Relaxed structures: Pt3La on amorphous SiO2

The learned potential PET-MAD made the oxide and the electrode by melting and quenching. DFT then relaxed the atoms toward forces of 0.1 eV/Å.

A periodic stack of oxide and electrode (La15O68Pt44Si34), relaxed in r2SCAN:
161
Lattice="10.5 0 0 0 10.5 0 0 0 26.6957" pbc="T T T"
O 6.537 6.86 0.153
O 4.946 4.724 0.415
Si 3.156 7.866 0.494
Si 4.799 3.162 0.796
O 6.311 2.599 0.946
O 8.968 3.341 0.891
Si 10.379 4.158 1.013
Si 5.516 6.07 1.11
O 7.008 9.247 1.24
O 1.187 3.238 1.277
O 4.256 7.048 1.361
O 2.525 8.957 1.498
Si 7.753 2.601 1.688
O 8.19 1.067 1.883
O 2.056 0.966 2.098
O 3.802 3.019 2.08
Si 2.248 2.553 2.283
O 10.2 5.123 2.302
O 6.342 5.653 2.45
Si 7.754 10.099 2.383
Si 2.303 9.992 2.697
O 9.082 9.283 2.77
O 7.471 3.325 3.121
Si 7.002 4.785 3.648
O 1.065 9.483 3.589
O 3.557 10.125 3.727
O 6.787 10.289 3.672
O 1.895 2.99 3.802
Si 9.937 5.664 3.791
O 10.304 7.214 3.818
Si 10.148 8.794 3.866
O 8.371 5.468 4.219
O 4.427 6.891 4.396
O 5.834 4.628 4.792
O 0.473 4.966 4.845
O 10.239 1.249 4.968
Si 1.726 3.962 5.069
Si 4.547 5.499 5.273
O 9.608 9.201 5.346
Si 6.487 10.205 5.253
Si 3.608 10.332 5.335
O 3.164 4.667 5.365
O 5.095 0.508 5.645
O 6.2 8.638 5.618
Si 4.802 7.813 5.724
O 2.355 0.706 5.841
Si 9.368 0.194 5.907
O 3.62 8.867 6.031
O 7.757 0.376 6.052
Si 0.935 1.412 6.139
O 1.231 3.005 6.319
O 4.91 6.42 6.641
O 10.406 0.562 7.178
La 10.083 4.423 8.457
La 5.245 1.639 8.652
La 5.443 6.544 9.311
Pt 2.221 5.43 9.378
Pt 2.884 0.254 9.521
Pt 2.886 8.071 9.646
La 0.079 10.266 9.734
Pt 7.171 3.429 9.776
Pt 1.823 2.777 9.912
Pt 8.265 6.038 9.87
Pt 5.385 9.448 9.911
Pt 8.056 8.715 10.047
Pt 4.295 3.803 10.121
Pt 0.335 7.295 10.125
Pt 7.377 0.772 10.445
Pt 9.56 2.361 10.515
Pt 10.484 4.812 11.18
Pt 8.09 4.383 12.141
Pt 5.512 5.26 12.14
Pt 4.782 7.832 12.117
Pt 2.235 9.066 12.062
La 3.232 1.367 12.179
La 2.412 6.016 12.16
Pt 5.944 2.599 12.278
Pt 10.1 8.813 12.306
Pt 5.761 10.367 12.539
La 7.658 7.463 12.616
Pt 0.703 2.629 12.673
La 8.584 1.013 13.24
Pt 3.967 3.846 13.745
Pt 0.968 0.188 14.022
Pt 3.781 9.455 14.296
La 9.799 4.498 14.407
Pt 6.745 4.305 14.457
Pt 1.325 8.039 14.456
Pt 9.234 9.014 14.929
Pt 6.495 9.226 14.935
Pt 2.057 5.256 14.992
La 4.76 6.681 14.998
Pt 2.128 2.531 15.155
La 5.296 1.645 15.312
Pt 7.816 6.783 15.621
Pt 10.219 1.745 15.879
Pt 10.43 6.603 16.245
Pt 7.914 0.58 16.369
Pt 8.132 3.191 16.61
Pt 2.447 7.268 16.741
Pt 6.229 5.038 17.048
Pt 4.167 9.287 16.956
La 1.152 9.907 16.956
Pt 3.765 4.018 17.236
Pt 3.365 1.412 17.355
La 1.015 4.106 17.719
La 7.692 8.433 17.945
Pt 8.707 5.454 17.977
Pt 5.841 0.582 18.136
Pt 4.474 6.553 18.134
O 9.995 9.034 18.642
La 6.084 3.048 19.013
Pt 5.207 8.761 19.293
Si 9.622 5.8 19.99
Si 0.098 8.565 20.034
O 0.627 1.79 20.159
O 0.319 6.963 20.189
O 0.116 4.418 20.306
O 1.383 9.626 20.337
Si 10.466 3.008 21.05
Si 1.289 0.571 21.066
O 9.501 8.806 21.241
O 8.915 2.627 21.261
O 8.621 5.867 21.359
O 2.593 1.331 21.719
O 6.408 2.466 21.821
O 3.334 6.627 22.135
O 6.191 6.945 22.054
O 8.087 0.239 22.169
Si 7.899 1.814 22.201
O 0.246 0.343 22.316
Si 9.447 9.882 22.415
O 0.756 3.055 22.478
O 3.186 3.978 22.466
Si 7.542 6.131 22.512
Si 2.304 2.62 22.702
Si 4.77 7.095 22.824
O 6.927 4.757 23.125
Si 6.485 3.25 23.316
Si 3.174 5.406 23.252
O 4.666 8.578 23.445
O 7.817 2.379 23.743
O 8.209 6.907 23.773
O 9.421 9.239 23.88
O 4.58 5.895 23.982
O 2.664 2.142 24.204
O 5.204 2.934 24.209
O 1.992 5.382 24.366
Si 9.224 7.826 24.619
O 4.559 0.371 24.657
Si 4.125 1.898 24.843
O 0.152 7.119 24.805
Si 4.82 9.303 24.872
O 6.322 9.099 25.423
Si 1.111 6.069 25.549
O 3.796 8.665 25.946
O 8.648 8.144 26.105
O 4.033 2.279 26.396
O 0.196 4.992 26.36
O 2.044 6.834 26.634
Si 7.129 8.343 26.594

A periodic stack of oxide and electrode (La15O68Pt44Si34), relaxed in r2SCAN:
161
Lattice="10.5 0 0 0 10.5 0 0 0 27.4614" pbc="T T T"
O 5.024 1.964 0.246
O 8.15 8.948 0.802
Si 9.5 8.061 1.011
O 2.877 0.807 1.214
Si 6.673 9.468 1.187
O 9.611 6.508 1.564
Si 5.675 1.88 1.724
O 6.52 0.496 1.793
O 6.284 3.367 2.172
O 6.197 8.318 2.198
O 10.26 8.739 2.244
O 1.716 6.419 2.341
O 0.642 0.522 2.386
O 3.932 4.844 2.535
Si 2.153 1.015 2.661
O 4.446 2.116 2.841
Si 0.155 6.076 2.759
O 0.079 4.48 3.013
Si 4.926 3.689 3.096
O 1.794 2.51 3.221
Si 3.078 6.098 3.168
Si 10.227 10.007 3.228
O 4.084 7.363 3.302
O 8.726 0.142 3.424
Si 5.582 7.886 3.588
O 2.829 0.051 3.812
Si 0.514 3.228 3.946
O 10.26 6.766 4.189
O 9.639 2.424 4.256
O 6.476 6.752 4.369
O 5.7 9.197 4.537
O 5.155 4.028 4.648
Si 8.615 1.212 4.658
O 2.592 5.785 4.663
O 0.294 9.689 4.681
O 7.049 1.699 4.886
Si 3.106 0.115 5.41
O 1.16 3.675 5.374
O 4.245 1.311 5.527
Si 10.102 6.857 5.788
Si 1.992 4.947 5.907
Si 6.912 6.619 5.928
O 9.152 0.508 6.007
Si 5.813 1.511 5.957
O 8.512 6.414 6.11
Si 5.525 9.264 6.151
O 1.759 0.228 6.318
Si 4.996 4.224 6.255
O 3.885 9.371 6.257
Si 0.014 10.039 6.366
O 0.792 5.936 6.517
O 3.426 4.499 6.631
O 10.297 8.272 6.555
O 6.175 0.124 6.742
O 6.04 5.433 6.653
O 6.288 7.939 6.741
O 5.733 2.877 6.866
Pt 0.379 2.35 8.553
Pt 10.017 10.428 8.747
La 2.502 0.086 8.821
La 8.062 2.966 9.091
La 0.284 7.516 9.111
La 5.802 6.888 9.392
Pt 2.651 3.26 9.528
Pt 2.866 6.031 9.614
Pt 0.442 4.686 9.821
Pt 5.002 4.216 10.039
Pt 4.599 1.55 10.103
Pt 5.376 9.532 10.104
Pt 8.544 6.163 10.25
Pt 8.135 8.982 10.275
Pt 2.77 8.493 10.88
Pt 8.601 0.934 11.114
Pt 0.275 9.696 11.203
La 0.845 2.217 11.565
Pt 6.533 2.73 11.613
Pt 8.877 3.907 11.663
Pt 6.28 5.356 12.094
La 3.136 5.266 12.267
Pt 0.222 5.744 12.264
Pt 4.954 7.733 12.252
Pt 3.929 2.179 12.582
Pt 2.472 10.428 12.784
La 5.928 10.477 12.798
La 8.552 7.588 12.872
Pt 1.167 8.068 13.098
Pt 8.198 2.067 13.591
Pt 10.321 3.759 14.024
Pt 7.842 4.698 14.389
Pt 6.069 6.689 14.395
Pt 2.383 3.25 14.497
Pt 8.436 10.075 14.592
Pt 1.21 5.945 14.767
La 3.4 8.195 14.847
La 0.596 0.572 14.878
Pt 3.847 0.869 14.979
La 5.223 3.777 15.101
Pt 10.089 8.152 15.503
Pt 6.581 1.204 15.596
Pt 8.931 2.728 16.071
Pt 7.393 8.284 16.193
Pt 0.682 3.985 16.672
Pt 2.991 5.438 16.728
Pt 5.048 9.504 16.88
Pt 5.299 6.814 17.034
La 8.382 5.659 17.075
Pt 2.583 0.056 17.334
Pt 0.665 6.603 17.432
Pt 0.248 1.406 17.538
Pt 4.705 1.667 17.499
Pt 7.048 2.867 17.799
Pt 0.34 9.159 17.933
La 7.98 0.086 18.038
Pt 4.964 4.358 18.012
La 3.073 7.806 18.609
La 2.433 2.982 18.675
Si 0.547 9.564 20.144
O 7.973 0.086 20.286
O 0.714 0.671 20.602
O 2.033 8.992 20.814
O 7.287 8.135 20.955
O 9.878 8.988 21.181
O 2.998 6.686 21.334
Si 8.295 9.428 21.304
O 5.539 6.125 21.499
O 4.631 8.61 21.487
O 1.348 2.829 21.807
Si 5.992 7.681 21.785
Si 3.048 8.269 21.82
O 3.501 4.232 22.005
Si 0.805 1.3 22.063
Si 4.093 5.732 22.117
Si 2.147 3.815 22.826
O 7.956 9.768 22.882
O 10.011 1.192 23.084
O 1.74 0.456 23.151
O 1.277 5.122 23.276
O 6.341 7.806 23.367
O 2.737 8.322 23.403
O 4.133 6.156 23.69
Si 7.176 9.009 24.069
Si 0.473 0.448 24.23
O 2.514 3.026 24.183
Si 3.365 7.317 24.538
Si 0.965 5.66 24.804
O 10.24 6.726 24.789
O 0.096 9.485 24.786
O 6.083 9.935 24.853
O 8.242 8.408 25.139
O 0.694 1.533 25.426
O 2.219 6.534 25.362
Si 9.821 8.185 25.416
Si 1.629 2.866 25.545
O 4.246 8.177 25.563
O 0.811 4.285 25.695
Si 4.956 9.579 25.972
O 3.814 0.225 26.192
O 2.646 2.589 26.757
O 10.165 8.112 26.997
Si 3.558 1.378 27.323
O 5.711 9.38 27.372
